Relaxed structures from a DFT study of the reaction H(g) + CH3* → CH2* + H2(g) (abstraction by a radical) at a surface C atom on otherwise H-covered 4H-SiC(000-1)

They can include metastable forms and reference structures, such as a clean host or a free molecule. Learned potentials proposed many of the starting structures, and made any amorphous part.

A slab (C49H26Si48), relaxed in r2SCAN+rVV10 with the first 36 atoms held:
123
Lattice="10.6518 0 0 -5.3259 9.2247 0 0 0 27.5" pbc="T T F"
H 3.551 0 6
H 8.877 0 6
H 0.888 1.538 6
H 6.213 1.538 6
H -1.775 3.075 6
H 3.551 3.075 6
H 0.888 4.612 6
H 6.213 4.612 6
H -1.775 6.15 6
H 3.551 6.15 6
H -4.438 7.687 6
H 0.888 7.687 6
Si 3.551 0 7.49
Si 8.877 0 7.49
Si 0.888 1.538 7.49
Si 6.213 1.538 7.49
Si -1.775 3.075 7.49
Si 3.551 3.075 7.49
Si 0.888 4.612 7.49
Si 6.213 4.612 7.49
Si -1.775 6.15 7.49
Si 3.551 6.15 7.49
Si -4.438 7.687 7.49
Si 0.888 7.687 7.49
C 0 0 8.117
C 5.326 0 8.117
C 2.663 1.538 8.117
C 7.989 1.538 8.117
C 0 3.075 8.117
C 5.326 3.075 8.117
C -2.663 4.612 8.117
C 2.663 4.612 8.117
C 0 6.15 8.117
C 5.326 6.15 8.117
C -2.663 7.687 8.117
C 2.663 7.687 8.117
Si 0 0 10.007
Si 5.326 0 10.008
Si 2.663 1.537 10.007
Si 7.989 1.537 10.008
Si 0 3.075 10.008
Si 5.326 3.075 10.007
Si -2.663 4.612 10.007
Si 2.663 4.613 10.007
Si 0 6.15 10.007
Si 5.326 6.15 10.008
Si -2.663 7.687 10.007
Si 2.663 7.687 10.007
C 3.551 0 10.642
C 8.876 0 10.641
C 0.888 1.538 10.642
C 6.213 1.537 10.642
C -1.776 3.075 10.641
C 3.551 3.075 10.641
C 0.888 4.612 10.642
C 6.213 4.612 10.642
C -1.775 6.15 10.641
C 3.55 6.149 10.642
C -4.438 7.687 10.641
C 0.888 7.687 10.641
Si 3.55 0 12.525
Si 8.877 0 12.524
Si 0.888 1.537 12.525
Si 6.214 1.538 12.525
Si -1.776 3.075 12.524
Si 3.551 3.075 12.524
Si 0.888 4.613 12.526
Si 6.213 4.612 12.525
Si -1.776 6.15 12.524
Si 3.55 6.149 12.525
Si -4.438 7.687 12.524
Si 0.888 7.687 12.524
C 1.775 0 13.155
C 7.101 0 13.153
C -0.888 1.538 13.153
C 4.437 1.539 13.155
C 1.777 3.075 13.155
C 7.101 3.075 13.155
C -0.888 4.612 13.153
C 4.437 4.611 13.155
C -3.551 6.15 13.153
C 1.775 6.15 13.155
C -0.888 7.688 13.153
C 4.438 7.687 13.153
Si 1.775 0 15.047
Si 7.101 0 15.044
Si -0.887 1.538 15.044
Si 4.435 1.542 15.045
Si 1.781 3.075 15.045
Si 7.101 3.075 15.047
Si -0.887 4.612 15.044
Si 4.436 4.608 15.045
Si -3.551 6.149 15.043
Si 1.775 6.15 15.047
Si -0.888 7.688 15.044
Si 4.438 7.686 15.044
C 3.551 0 15.642
C 8.877 0 15.64
C 0.887 1.538 15.642
C 6.213 1.537 15.642
C -1.774 3.075 15.641
C 0.887 4.612 15.642
C 6.213 4.613 15.642
C 3.551 6.15 15.642
C -1.775 6.15 15.64
C -4.439 7.686 15.641
C 0.887 7.688 15.641
C 3.551 3.075 15.693
H 8.877 0 16.741
H 0.873 1.535 16.742
H 6.223 1.526 16.742
H -1.772 3.075 16.742
H 0.874 4.614 16.742
H 6.222 4.623 16.743
H -1.776 6.15 16.741
H 3.556 6.164 16.742
H 0.886 7.69 16.742
H 6.212 7.685 16.742
H -1.77 9.212 16.742
C 3.551 3.075 17.24
H 3.022 2.208 17.65
H 4.566 3.05 17.649
H 3.065 3.966 17.649

A slab (C49H25Si48, net moment 1 μB), relaxed in r2SCAN+rVV10 with the first 36 atoms held:
122
Lattice="10.6518 0 0 -5.3259 9.2247 0 0 0 27.5" pbc="T T F"
H 3.551 0 6
H 8.877 0 6
H 0.888 1.538 6
H 6.213 1.538 6
H -1.775 3.075 6
H 3.551 3.075 6
H 0.888 4.612 6
H 6.213 4.612 6
H -1.775 6.15 6
H 3.551 6.15 6
H -4.438 7.687 6
H 0.888 7.687 6
Si 3.551 0 7.49
Si 8.877 0 7.49
Si 0.888 1.538 7.49
Si 6.213 1.538 7.49
Si -1.775 3.075 7.49
Si 3.551 3.075 7.49
Si 0.888 4.612 7.49
Si 6.213 4.612 7.49
Si -1.775 6.15 7.49
Si 3.551 6.15 7.49
Si -4.438 7.687 7.49
Si 0.888 7.687 7.49
C 0 0 8.117
C 5.326 0 8.117
C 2.663 1.538 8.117
C 7.989 1.538 8.117
C 0 3.075 8.117
C 5.326 3.075 8.117
C -2.663 4.612 8.117
C 2.663 4.612 8.117
C 0 6.15 8.117
C 5.326 6.15 8.117
C -2.663 7.687 8.117
C 2.663 7.687 8.117
Si 0 0 10.007
Si 5.326 0 10.007
Si 2.663 1.537 10.007
Si 7.989 1.538 10.007
Si 0 3.075 10.007
Si 5.326 3.075 10.007
Si -2.663 4.612 10.007
Si 2.663 4.613 10.007
Si 0 6.15 10.007
Si 5.326 6.15 10.007
Si -2.663 7.687 10.007
Si 2.663 7.687 10.007
C 3.551 0 10.642
C 8.876 0 10.641
C 0.888 1.538 10.642
C 6.213 1.538 10.642
C -1.775 3.075 10.642
C 3.551 3.075 10.641
C 0.888 4.612 10.642
C 6.213 4.612 10.642
C -1.775 6.15 10.641
C 3.551 6.149 10.642
C -4.438 7.687 10.642
C 0.888 7.687 10.642
Si 3.55 -0.001 12.525
Si 8.876 0 12.525
Si 0.888 1.536 12.525
Si 6.215 1.538 12.525
Si -1.775 3.075 12.525
Si 3.551 3.075 12.523
Si 0.888 4.613 12.526
Si 6.214 4.612 12.525
Si -1.775 6.15 12.525
Si 3.55 6.15 12.526
Si -4.439 7.687 12.525
Si 0.888 7.687 12.525
C 1.775 0 13.155
C 7.101 0 13.154
C -0.888 1.538 13.154
C 4.438 1.539 13.154
C 1.778 3.074 13.156
C 7.101 3.075 13.155
C -0.888 4.613 13.155
C 4.438 4.61 13.156
C 1.775 6.15 13.156
C -3.551 6.15 13.154
C -0.888 7.687 13.154
C 4.438 7.687 13.155
Si 1.775 0 15.047
Si 7.1 0.001 15.045
Si -0.889 1.539 15.044
Si 4.439 1.536 15.043
Si 1.772 3.075 15.044
Si 7.101 3.076 15.047
Si -0.887 4.614 15.047
Si 4.44 4.616 15.044
Si 1.776 6.149 15.047
Si -3.551 6.151 15.044
Si -0.888 7.689 15.045
Si 4.437 7.688 15.047
C 3.55 0.003 15.641
C 8.875 0.002 15.642
C 0.887 1.538 15.643
C 6.212 1.539 15.641
C -1.776 3.076 15.642
C 0.887 4.613 15.642
C 6.214 4.614 15.643
C -1.776 6.152 15.642
C 3.551 6.151 15.642
C -4.439 7.688 15.642
C 0.887 7.688 15.642
C 3.545 3.085 15.7
H 3.556 0.007 16.741
H 8.875 0.002 16.743
H 0.872 1.534 16.743
H 6.205 1.537 16.741
H -1.774 3.074 16.743
H 0.894 4.608 16.743
H 6.225 4.624 16.743
H 3.551 6.142 16.743
H -1.776 6.152 16.743
H -4.438 7.686 16.743
H 0.887 7.689 16.743
C 3.575 3.032 17.171
H 2.809 2.515 17.741
H 4.401 3.445 17.743
